Relaxed crystal structures

SrCrO4 (I41/a), relaxed in r2SCAN+rVV10:
{"group": "I4_1/a", "origin": 2, "cell": {"a": 5.163, "c": 12.25}, "sites": [["Cr", "4a", 0, 0.25, 0.125], ["Sr", "4b", 0, 0.25, 0.625], ["O", "16f", 0.1077, 0.0093, 0.2]]}

Rb3Cr4O12 (R3), relaxed in r2SCAN+rVV10:
{"group": "R3", "cell": {"a": 9.415, "c": 11.773}, "sites": [["Cr", "3a", 0, 0, 0], ["Cr", "9b", 0.3025, 0.2276, 0.2114], ["O", "9b", 0.2019, 0.1246, 0.0931], ["O", "9b", 0.4752, 0.2157, 0.2288], ["O", "9b", 0.1883, 0.1433, 0.3184], ["O", "9b", 0.3492, 0.4173, 0.2068], ["Rb", "9b", 0.1045, 0.3805, 0.3576]]}

Cs3Cr4O12 (R3), relaxed in r2SCAN+rVV10:
{"group": "R3", "cell": {"a": 9.661, "c": 11.902}, "sites": [["Cr", "3a", 0, 0, 0], ["Cr", "9b", 0.3046, 0.2231, 0.2076], ["O", "9b", 0.2003, 0.1169, 0.0934], ["O", "9b", 0.4761, 0.2179, 0.2291], ["O", "9b", 0.1936, 0.1486, 0.3148], ["O", "9b", 0.3522, 0.4076, 0.1957], ["Cs", "9b", 0.1167, 0.3991, 0.3416]]}

CrO2 (I-42d), relaxed in r2SCAN+rVV10:
{"group": "I-42d", "cell": {"a": 4.881, "c": 7.989}, "sites": [["Cr", "4a", 0, 0, 0], ["O", "8d", 0.1589, 0.25, 0.125]]}

Cr2O3Cl3 (Cc), relaxed in r2SCAN+rVV10:
{"group": "Cc", "cell": {"a": 8.22, "b": 12.775, "c": 6.004, "beta": 103.4}, "sites": [["Cr", "4a", 0, 0.0665, 0], ["Cr", "4a", 0.8522, 0.2976, 0.7521], ["Cl", "4a", 0.8318, 0.0581, 0.2674], ["Cl", "4a", 0.1537, 0.0698, 0.7186], ["Cl", "4a", 0.9937, 0.3997, 0.9997], ["O", "4a", 0.8613, 0.1802, 0.8659], ["O", "4a", 0.1568, 0.1617, 0.1841], ["O", "4a", 0.9334, 0.2991, 0.542]]}

Cr5O9Cl6 (R3), relaxed in r2SCAN+rVV10:
{"group": "R3", "cell": {"a": 9.041, "c": 16.903}, "sites": [["Cr", "3a", 0, 0, 0.0923], ["Cr", "3a", 0, 0, 0.9157], ["Cr", "9b", 0.3267, 0.3502, 0.1785], ["Cl", "9b", 0.0399, 0.2188, 0.0045], ["Cl", "9b", 0.2521, 0.4081, 0.287], ["O", "9b", 0.192, 0.1487, 0.157], ["O", "9b", 0.197, 0.1423, 0.8533], ["O", "9b", 0.3206, 0.4699, 0.1144]]}

Cr5O12Cl3 (R3), relaxed in r2SCAN+rVV10:
{"group": "R3", "cell": {"a": 8.498, "c": 16.046}, "sites": [["Cr", "3a", 0, 0, 0.0775], ["Cr", "3a", 0, 0, 0.9335], ["Cr", "9b", 0.3114, 0.3449, 0.1951], ["O", "9b", 0.0694, 0.1891, 0.0207], ["Cl", "9b", 0.2004, 0.3717, 0.3084], ["O", "9b", 0.1999, 0.1342, 0.1638], ["O", "9b", 0.2177, 0.1348, 0.8725], ["O", "9b", 0.2864, 0.4649, 0.1298]]}

Na2CrO4 (Cmcm), relaxed in r2SCAN+rVV10:
{"group": "Cmcm", "cell": {"a": 5.786, "b": 9.079, "c": 7.061}, "sites": [["Cr", "4c", 0, 0.3549, 0.25], ["Na", "4a", 0, 0, 0], ["Na", "4c", 0, 0.6878, 0.25], ["O", "8f", 0, 0.2505, 0.0624], ["O", "8g", 0.2316, 0.4611, 0.25]]}

Cr5O9Cl6 (Pm), relaxed in r2SCAN+rVV10:
{"group": "Pm", "cell": {"a": 7.863, "b": 6.657, "c": 7.707, "beta": 88.83}, "sites": [["Cr", "2c", 0, 0.252, 0], ["Cr", "1a", -0.0128, 0, 0.3642], ["Cr", "1a", 0.3984, 0, 0.5156], ["Cr", "1b", 1.0131, 0.5, 0.6356], ["Cl", "1a", 0.2103, 0, 0.9904], ["Cl", "1a", 0.805, 0, 0.9281], ["Cl", "1b", 0.2002, 0.5, 0.0658], ["Cl", "1b", 0.7875, 0.5, 0.0112], ["Cl", "1a", 0.5494, 0, 0.2855], ["Cl", "1b", 0.7633, 0.5, 0.5397], ["O", "2c", -0.0432, 0.2008, 0.2435], ["O", "2c", 1.0426, 0.2985, 0.7548], ["O", "1a", 0.8589, 0, 0.521], ["O", "1a", 0.1909, 0, 0.4464], ["O", "2c", 0.4366, 0.1915, 0.6249], ["O", "1b", 0.1415, 0.5, 0.479]]}

Cr5O9Cl6 (R3), relaxed in r2SCAN+rVV10:
{"group": "R3", "cell": {"a": 13.349, "c": 7.758}, "sites": [["Cr", "3a", 0, 0, 0.191], ["Cr", "3a", 0, 0, 0.8094], ["Cr", "9b", 0.1748, -0.0096, 0.4983], ["Cl", "9b", 0.1136, 0.1526, 0.0004], ["Cl", "9b", 0.1914, 0.2904, 0.4952], ["O", "9b", 0.1319, 0.0283, 0.3238], ["O", "9b", 0.1298, 0.0239, 0.6748], ["O", "9b", 0.3093, 0.0505, 0.5017]]}
